Relaxed structures: amorphous Sb41Se50Te9

A learned potential made each cell by melting and quenching, and DFT then relaxed it at 0 K.

A cell of the glass, with its volume free (Sb40Se49Te9), relaxed in r2SCAN+rVV10:
98
Lattice="14.5918 0 0 0 14.5918 0 0 0 14.5918" pbc="T T T"
Sb 14.273 8.86 0.239
Se 1.121 4.338 0.258
Sb 5.641 12.326 0.345
Te 4.934 2.694 0.357
Se 0.037 13.813 0.663
Se 8.683 2.707 0.826
Se 9.012 11.22 0.926
Te 2.113 10.1 1.06
Se 3.522 13.623 1.173
Sb 8.431 5.191 1.706
Se 12.891 10.564 1.768
Sb 8.693 13.648 1.89
Sb 5.653 4.548 2.31
Se 6.139 9.081 2.277
Se 10.058 7.915 2.546
Sb 0.493 11.814 2.597
Se 12.097 1.079 2.672
Sb 1.836 3.947 2.678
Sb 13.499 4.462 2.728
Se 13.51 7.048 2.913
Sb 8.51 9.87 3.097
Se 6.573 12.911 3.209
Te 2.657 6.571 3.362
Sb 9.836 1.809 3.893
Se 6.664 2.755 3.92
Sb 5.066 0.417 4.243
Te 10.281 4.57 4.281
Se 12.109 12.4 4.498
Sb 5.051 8.763 4.605
Te 3.403 12.451 4.777
Se 0.626 9.84 4.86
Sb 12.985 0.256 4.981
Se 6.579 6.632 5.103
Sb 0.402 7.146 5.079
Se 14.138 3.931 5.235
Sb 4.727 4.706 5.76
Se 11.876 7.077 6.089
Se 6.617 10.239 6.115
Se 3.215 2.099 6.177
Sb 13.084 10.599 6.164
Se 10.965 1.237 6.26
Se 6.482 0.062 6.395
Sb 11.886 4.389 6.57
Sb 1.418 0.075 6.904
Sb 8.175 7.885 7.029
Sb 4.678 11.914 7.167
Se 6.437 3.942 7.55
Te 3.091 6.303 7.467
Sb 1.353 3.933 7.841
Se 2.966 9.961 7.823
Se 14.133 12.422 7.752
Se 14.236 1.533 8.093
Sb 5.228 1.704 8.098
Se 10.179 9.751 8.349
Se 9.433 5.713 8.355
Sb 11.566 7.429 8.696
Se 13.923 5.302 9.121
Te 6.461 7.857 9.227
Se 14.114 9.053 9.17
Se 10.418 13.604 9.215
Te 2.949 13.912 9.205
Sb 1.289 11.118 9.386
Se 7.212 11.821 9.503
Se 7.789 1.277 9.652
Se 2.675 3.41 10.04
Sb 1.15 7.237 10.094
Sb 11.942 11.762 10.303
Sb 8.768 9.596 10.647
Sb 1.22 1.359 10.713
Sb 8.237 5.99 10.901
Sb 5.034 11.019 10.878
Sb 11.936 1.151 11.015
Sb 8.506 13.583 11.02
Se 6.056 4.316 11.175
Se 10.52 7.665 11.472
Se 13.519 13.645 11.553
Se 9.855 3.721 11.754
Sb 12.805 5.258 11.769
Se 2.459 9.194 11.853
Sb 7.492 2.417 12.023
Sb 4.461 7.585 12.069
Se 10.175 11.405 12.205
Se 13.679 2.769 12.377
Se 4.908 13.125 12.377
Se 0.307 6.594 12.486
Se 6.155 9.519 12.72
Se 13.967 10.562 12.79
Se 2.524 1.16 12.981
Se 10.497 0.468 13.09
Sb 3.328 4.444 13.457
Sb 2.161 13.248 13.58
Sb 10.916 2.94 14.128
Te 7.852 6.795 14.069
Sb 12.697 12.389 14.107
Sb 10.45 7.952 14.428
Se 7.267 14.298 14.442
Se 11.841 5.733 14.544
Se 4.092 6.746 14.49

A cell of the glass, with its volume free (Sb42Se51Te9), relaxed in r2SCAN+rVV10:
102
Lattice="14.7383 0 0 0 14.7383 0 0 0 14.7383" pbc="T T T"
Se 8.458 10.223 0.118
Sb 5.881 10.555 0.167
Te 1.103 5.925 0.328
Se 10.637 13.114 0.259
Se 11.591 5.548 0.422
Se 0.73 14.213 0.719
Sb 11.395 0.825 0.756
Se 5.227 1.561 0.989
Se 5.581 5.219 1.244
Se 2.105 10.499 1.232
Se 13.465 8.894 1.299
Se 7.062 13.421 1.528
Sb 3.986 7.319 1.65
Te 14.049 2.884 1.871
Sb 0.139 11.972 1.986
Sb 13.614 5.698 2.1
Sb 4.448 14.03 2.062
Sb 3.629 3.248 2.335
Sb 7.799 1.117 2.422
Sb 8.698 11.074 2.542
Sb 8.079 7.02 2.853
Se 10.108 8.736 3.032
Te 6.09 9.072 2.958
Se 10.133 0.086 3.459
Se 2.554 1.059 3.62
Se 10.184 3.939 3.659
Se 1.912 5.173 4.075
Se 1.415 12.705 4.209
Se 5.344 3.53 4.286
Sb 3.437 10.982 4.401
Se 5.302 13.705 4.494
Se 11.779 11.375 4.733
Se 2.171 8.75 4.812
Sb 14.487 10.072 4.781
Sb 0.625 2.895 4.979
Se 13.193 7.822 5.063
Sb 10.43 1.969 5.334
Se 7.881 6.582 5.407
Sb 10.402 5.79 5.529
Se 13.378 4.482 5.843
Sb 10.502 9.38 5.765
Sb 3.936 0.785 5.915
Sb 3.798 4.868 5.883
Sb 7.98 13.868 5.887
Se 7.931 1.849 6.009
Te 7.924 10.624 6.189
Sb 0.122 6.507 6.53
Te 14.076 0.632 6.769
Se 3.926 11.58 6.948
Se 2.254 3.055 7.036
Sb 1.966 13.615 7.113
Se 14.694 10.627 7.3
Sb 12.635 12.318 7.323
Se 10.109 4.38 7.701
Se 5.358 8.579 7.701
Se 9.973 13.804 7.676
Sb 2.83 9.202 7.921
Se 6.245 13.93 7.937
Se 11.266 10.304 8.444
Se 5.355 3.024 8.666
Sb 6.889 5.208 8.655
Sb 8.971 11.602 8.688
Sb 12.515 4.025 8.82
Se 2.879 6.361 8.838
Se 13.684 6.959 8.9
Sb 7.315 1.296 9.083
Se 11.507 1.576 9.329
Se 2.372 14.706 9.505
Sb 14.471 0.601 9.596
Se 8.17 7.982 9.612
Se 13.542 12.931 9.922
Sb 5.469 7.352 9.991
Sb 0.999 6.551 10.533
Te 2.61 10.064 10.686
Se 0.613 3.942 10.847
Sb 4.183 12.451 10.789
Se 8.034 4.321 10.866
Se 9.543 14.071 11.194
Se 11.947 4.706 11.316
Sb 13.281 10.099 11.274
Sb 3.013 3.042 11.5
Sb 9.157 6.61 11.546
Te 5.905 0.713 11.561
Sb 10.718 2.399 11.646
Te 6.529 11.21 12.042
Se 10.86 10.566 12.099
Se 3.815 5.357 12.424
Se 13.264 7.726 12.494
Sb 11.605 13.071 12.557
Sb 0.922 13.642 12.933
Sb 7.712 13.8 13.022
Se 12.678 1.239 13.051
Se 3.367 12.904 13.224
Sb 6.144 4.68 13.442
Se 7.288 6.992 13.357
Se 14.2 11.393 13.434
Se 1.914 2.085 13.707
Sb 14.448 3.538 13.801
Se 4.295 8.464 14.142
Sb 0.724 8.856 14.3
Sb 11.532 8.063 14.468
Te 8.915 2.008 14.683

A cell of the glass, with its volume free (Sb40Se49Te9), relaxed in r2SCAN+rVV10:
98
Lattice="14.5289 0 0 0 14.5289 0 0 0 14.5289" pbc="T T T"
Te 5.757 1.867 0.051
Sb 3.097 2.888 0.053
Se 12.146 11.073 0.232
Se 0.509 6.023 0.337
Sb 7.806 6.146 0.368
Sb 13.39 8.78 0.693
Sb 5.29 13.382 0.885
Sb 6.184 9.576 0.957
Se 11.239 0.309 1.123
Se 0.256 2.06 1.488
Se 9.962 7.201 1.46
Sb 2.284 7.431 1.845
Se 11.728 3.859 1.891
Se 0.893 9.678 2.148
Se 3.559 4.081 2.343
Sb 14.208 4.489 2.309
Se 7.295 14.119 2.399
Se 14.394 13.208 2.502
Se 6.216 7.395 2.585
Te 8.544 10.669 2.722
Se 4.507 11.338 2.849
Sb 5.918 1.851 2.953
Se 8.04 3.554 3.029
Se 3.335 0.341 3.057
Sb 12.822 0.577 3.357
Sb 10.524 5.558 3.429
Sb 12.938 11.388 3.769
Sb 2.137 2.471 4.033
Se 12.765 6.847 3.953
Sb 8.225 8.244 4.081
Sb 6.386 12.005 4.515
Sb 4.172 8.311 4.644
Sb 2.248 12.926 4.641
Se 11.31 13.234 4.555
Se 1.462 5.446 5.01
Te 10.87 2.515 5.305
Se 5.026 5.909 5.263
Sb 0.564 8.684 5.508
Sb 8.156 3.291 5.637
Se 11.013 9.38 5.641
Se 7.387 0.801 5.651
Se 0.679 0.18 5.858
Sb 13.506 5.272 5.997
Se 14.417 11.18 5.986
Se 3.896 2.694 6.085
Te 6.372 9.429 6.066
Te 4.214 12.719 6.672
Se 2.779 8.761 6.839
Sb 9.6 11.29 6.826
Sb 3.222 5.138 6.938
Se 10.133 5.89 7.023
Se 13.963 7.329 7.497
Te 11.32 1.584 7.839
Sb 2.212 0.805 7.905
Sb 6.122 0.639 7.952
Sb 11.039 8.153 7.965
Se 0.806 3.05 8.14
Se 8.741 9.481 8.479
Te 11.7 12.407 8.476
Se 7.393 12.966 8.598
Se 7.747 2.429 9.144
Sb 10.345 4.505 9.25
Se 6.007 5.801 9.556
Se 14.153 9.563 9.718
Se 12.825 4.974 9.758
Sb 13.571 2.394 9.948
Sb 2.939 10.363 9.899
Sb 9.538 13.796 9.91
Te 0.595 13.925 9.967
Se 4.003 2.349 10.067
Se 2.623 7.753 10.235
Se 5.542 9.857 10.305
Sb 11.628 10.273 10.617
Sb 2.439 4.311 10.837
Sb 6.196 3.589 10.948
Sb 9.414 6.739 11.044
Se 4.526 13.191 11.082
Sb 14.283 7.504 11.316
Sb 4.998 7.51 11.384
Se 9.053 11.616 11.398
Sb 2.534 0.032 12.026
Se 0.585 3.073 12.092
Se 11.776 13.783 12.17
Te 11.604 7.754 12.494
Sb 13.397 11.641 12.512
Sb 3.726 11.14 12.572
Se 8.817 4.793 12.698
Se 8.537 0.683 12.758
Se 11.989 2.902 12.968
Se 3.809 4.916 13.027
Se 0.478 9.16 13.212
Se 7.628 8.317 13.546
Sb 9.428 12.902 13.661
Se 6.77 11.986 13.81
Se 1.966 12.744 13.815
Sb 13.192 0.774 13.892
Sb 9.826 2.385 14.306
Se 3.768 8.394 14.525

A cell of the glass, with its volume free (Sb42Se51Te9), relaxed in r2SCAN+rVV10:
102
Lattice="14.7027 0 0 0 14.7027 0 0 0 14.7027" pbc="T T T"
Se 0.652 5.604 0.149
Se 4.389 5.24 0.167
Sb 5.664 8.714 0.277
Te 7.676 13.594 0.436
Se 9.803 3.091 0.527
Sb 7.404 4.185 0.572
Se 3.075 8.809 0.676
Sb 0.412 2.006 0.815
Se 12.397 7.938 0.777
Se 14.544 10.844 0.768
Se 11.417 12.35 0.819
Sb 4.254 2.296 0.961
Sb 11.405 5.268 1.266
Sb 2.133 12.657 1.512
Se 0.084 14.233 1.595
Se 4.338 14.32 1.631
Se 5.886 10.898 1.726
Te 9.031 6.752 1.837
Sb 9.071 11.519 1.84
Sb 3.023 6.573 2.01
Sb 14.48 8.628 2.189
Sb 9.796 0.836 2.374
Se 1.784 2.874 2.798
Se 6.531 3.371 2.931
Se 12.31 1.249 2.952
Se 5.428 7.242 2.983
Sb 12.57 13.391 3.728
Sb 13.965 3.896 3.89
Sb 5.315 9.789 4.037
Sb 8.825 3.018 4.104
Sb 4.211 0.212 4.214
Te 12.889 9.845 4.179
Se 2.65 10.009 4.178
Te 9.704 13.241 4.213
Se 8.488 9.434 4.377
Sb 9.999 7.314 4.498
Se 1.901 13.783 4.672
Te 0.826 6.123 4.826
Te 5.863 12.819 5.071
Se 11.832 4.766 5.477
Se 7.441 1.655 5.842
Se 14.664 2.369 5.889
Se 3.662 3.858 5.899
Se 8.42 5.819 5.955
Sb 5.933 6.529 6.131
Sb 2.885 11.83 6.073
Sb 0.148 9.043 6.271
Se 11.152 1.072 6.441
Se 11.472 11.525 6.648
Sb 13.144 13.548 6.793
Sb 8.31 10.24 6.903
Sb 1.611 4.797 7.223
Sb 12.591 3.142 7.304
Se 0.449 11.531 7.26
Se 6.097 8.913 7.366
Se 10.048 8.506 7.756
Sb 9.092 1.912 7.906
Sb 5.133 3.03 7.907
Te 2.738 7.4 7.864
Se 3.215 14.636 8.104
Se 13.481 8.249 8.342
Se 6.184 5.35 8.49
Se 8.351 14.265 8.775
Sb 11.777 10.231 8.942
Sb 5.196 13.007 8.983
Se 0.06 1.543 9.34
Se 12.291 13.361 9.492
Se 10.104 5.376 9.668
Se 3.573 11.032 9.673
Se 3.27 3.515 9.768
Se 7.521 10.938 9.946
Sb 2.5 1.071 10.307
Sb 1.378 7.733 10.299
Sb 8.796 7.523 10.385
Sb 5.476 9.364 10.394
Se 7.275 2.794 10.482
Te 10.977 1.749 10.665
Sb 14.514 13.247 10.706
Se 0.213 5.522 10.855
Sb 7.794 0.327 11.224
Se 5.307 14.163 11.335
Se 11.076 8.357 11.397
Sb 5.414 5.024 11.481
Sb 13.597 2.238 11.6
Sb 9.421 3.986 11.71
Se 13.83 10.901 11.689
Se 3.601 7.118 11.848
Se 10.312 12.461 11.917
Se 7.5 6.336 12.549
Sb 7.581 11.71 12.594
Se 13.841 14.676 12.833
Sb 2.609 4.853 12.931
Se 5.163 10.406 12.887
Sb 13.782 6.858 13.198
Sb 1.134 10.176 13.275
Sb 11.166 10.32 13.261
Se 11.914 5.024 13.409
Te 2.436 12.669 13.382
Se 2.437 1.791 13.828
Se 8.64 9.683 13.878
Se 6.295 2.101 13.995
Sb 10.3 14.161 14.039

A cell of the glass, with its volume free (Sb40Se49Te9), relaxed in r2SCAN+rVV10:
98
Lattice="14.5609 0 0 0 14.5609 0 0 0 14.5609" pbc="T T T"
Sb 0.409 13.641 0.118
Sb 5.358 12.91 0.184
Se 11.04 10.91 0.268
Sb 2.858 2.195 0.44
Te 11.2 6.791 0.591
Se 7.967 12.894 0.601
Sb 2.122 8.236 0.752
Sb 10.931 0.169 0.895
Sb 7.168 2.126 1.014
Se 3.163 5.814 1.106
Se 8.514 4.361 1.262
Se 4.927 10.686 1.506
Se 0.673 1.994 1.934
Se 11.818 2.437 2.027
Sb 13.566 11.749 2.277
Se 4.734 14.388 2.397
Sb 0.546 5.284 2.46
Se 0.237 7.887 2.513
Se 8.695 9.08 2.676
Sb 10.021 11.298 2.667
Se 8.561 0.809 2.833
Se 1.513 11.477 2.899
Te 5.514 3.089 3.26
Sb 5.694 5.862 3.397
Se 12.892 13.963 3.467
Sb 4.613 12.111 3.635
Sb 9.848 2.87 3.77
Se 12.155 10.235 3.843
Sb 0.789 0.374 4
Se 12.838 4.953 4.02
Se 3.764 8.882 4.256
Se 7.185 12.084 4.454
Se 8.003 6.343 4.573
Sb 11.344 6.96 4.764
Sb 7.337 9.39 4.891
Sb 1.496 9.955 5.04
Se 4.282 5.411 5.573
Se 10.051 1.197 5.824
Se 14.2 1.945 5.758
Sb 0.436 6.324 5.901
Te 3.306 1.22 6.077
Se 13.151 8.083 6.289
Se 9.495 9.69 6.285
Se 14.202 12.499 6.293
Sb 4.262 7.803 6.623
Sb 8.113 4.782 6.738
Se 2.751 11.544 6.739
Se 10.659 5.366 6.794
Sb 6.273 13.01 6.922
Sb 11.671 12.983 6.895
Se 1.834 7.846 7.544
Sb 0.877 0.464 7.628
Sb 11.535 2.402 7.587
Sb 2.95 3.481 7.823
Se 14.276 4.703 7.78
Se 5.946 10.631 7.87
Se 8.596 13.137 8.117
Sb 0.624 11.009 8.24
Se 7.502 6.577 8.504
Sb 8.594 10.528 8.621
Te 11.709 10.763 8.696
Se 12.242 0.124 8.794
Te 5.591 2.754 8.859
Se 9.376 2.997 9.12
Te 4.143 13.67 9.339
Se 1.545 2.204 9.608
Se 3.865 6.185 9.829
Se 12.946 7.763 9.858
Se 0.51 12.845 10.049
Sb 10.408 5.225 10.1
Sb 14.531 5.708 10.196
Sb 6.179 5.135 10.371
Se 2.362 9.416 10.602
Sb 6.419 12.798 10.771
Sb 4.862 8.67 10.871
Te 12.644 3.705 10.967
Sb 4.255 1.481 11.19
Sb 12.057 11.634 11.417
Sb 2.442 11.837 11.594
Se 9.654 8.416 11.651
Se 9.513 12.265 11.68
Se 6.451 0.436 12.192
Sb 12.201 8.689 12.238
Se 8.919 4.689 12.273
Se 5.486 11 12.494
Sb 3.296 5.528 12.922
Se 5.128 3.624 13.013
Se 4.962 7.661 13.24
Te 12.887 0.291 13.301
Se 1.223 3.344 13.281
Se 0.571 7.277 13.353
Te 0.473 11.025 13.534
Se 2.619 14.541 13.5
Se 9.47 1.4 13.658
Sb 8.84 6.96 13.687
Sb 8.656 10.833 13.677
Sb 10.62 3.73 14.321
Sb 13.988 5.121 14.294

A cell of the glass, with its volume free (Sb42Se51Te9), relaxed in r2SCAN+rVV10:
102
Lattice="14.7403 0 0 0 14.7403 0 0 0 14.7403" pbc="T T T"
Se 2.923 1.605 0.085
Se 8.389 6.32 0.264
Se 6.396 3.593 0.829
Se 2.921 5.213 0.831
Se 7.973 10.246 0.898
Te 6.095 13.79 0.887
Sb 8.945 1.082 0.995
Se 10.482 3.196 0.968
Se 1.168 9.584 0.96
Sb 12.876 2.102 1.077
Sb 14.043 7.795 1.199
Se 14.329 4.186 1.519
Se 4.769 8.398 1.494
Se 12.059 9.381 1.833
Sb 4.372 3.72 2.53
Se 2.693 12.95 2.504
Sb 2.447 7.901 2.567
Se 13.541 13.434 2.599
Se 9.44 0.229 3.418
Te 10.016 6.147 3.521
Sb 4.994 10.732 3.548
Sb 0.567 11.648 3.48
Sb 7.184 13.715 3.572
Se 6.011 5.44 3.691
Sb 8.185 3.95 3.823
Se 5.535 1.016 3.876
Se 1.265 1.454 3.874
Se 12.239 2.108 3.851
Sb 7.205 8.858 4.043
Sb 13.41 4.52 4.075
Sb 12.091 8.649 4.356
Se 14.424 7.588 4.619
Se 3.002 9.435 4.61
Se 8.862 10.819 4.611
Se 2.583 5.253 4.671
Sb 13.849 0.073 4.763
Sb 3.12 14.103 4.773
Se 12.78 10.963 5.345
Sb 0.921 3.376 5.677
Se 5.083 12.028 5.827
Se 0.995 12.749 5.882
Sb 10.12 6.237 6.335
Se 8.497 4.165 6.401
Sb 5.849 2.195 6.496
Sb 4.326 5.389 6.657
Se 6.971 8.513 6.704
Se 12.193 4.679 6.779
Sb 14.514 9.801 6.887
Sb 7.555 11.104 6.902
Te 10.823 13.574 6.869
Sb 11.283 1.648 7.182
Se 7.555 0.382 7.268
Se 3.624 1.074 7.417
Sb 4.113 8.235 7.637
Sb 14.346 6.078 7.741
Te 14.057 1.291 7.795
Se 12.743 8.126 7.969
Se 9.988 10.241 8.203
Se 2.614 4.494 8.409
Sb 5.008 13.502 8.685
Se 13.993 11.432 8.947
Se 6.291 3.548 9.013
Se 1.657 8.018 9.014
Sb 11.19 12.321 9.412
Se 10.764 2.473 9.604
Sb 3.959 2.528 9.748
Se 6.108 11.214 9.729
Sb 7.797 1.37 9.781
Se 5.188 7.262 9.818
Te 2.465 12.926 9.831
Sb 10.12 8.503 10.205
Sb 13.36 2.472 10.387
Te 14.053 5.239 10.432
Sb 2.866 6.381 10.723
Sb 13.937 9.43 10.671
Se 5.636 0.167 10.836
Se 9.069 13.548 10.84
Sb 3.858 10.579 10.855
Se 13.004 14.02 11.337
Se 1.428 1.598 11.38
Se 11.541 10.074 11.704
Se 10.594 5.676 11.809
Te 7.859 8.953 11.906
Sb 10.701 0.319 12.197
Se 4.437 4.034 12.243
Se 0.619 10.836 12.37
Sb 8.104 5.448 12.54
Se 8.116 2.747 12.631
Sb 2.568 14.417 12.787
Se 2.842 7.894 12.951
Se 13.278 3.314 13.205
Sb 1.959 3.457 13.284
Se 13.591 7.388 13.422
Sb 13.577 12.415 13.373
Te 4.443 11.43 13.52
Sb 5.697 2.051 13.639
Sb 7.242 11.95 13.74
Sb 11.979 5.405 14.066
Sb 9.472 8.599 14.242
Sb 4.683 6.65 14.25
Se 0.589 13.93 14.456
Te 10.556 13.705 14.701
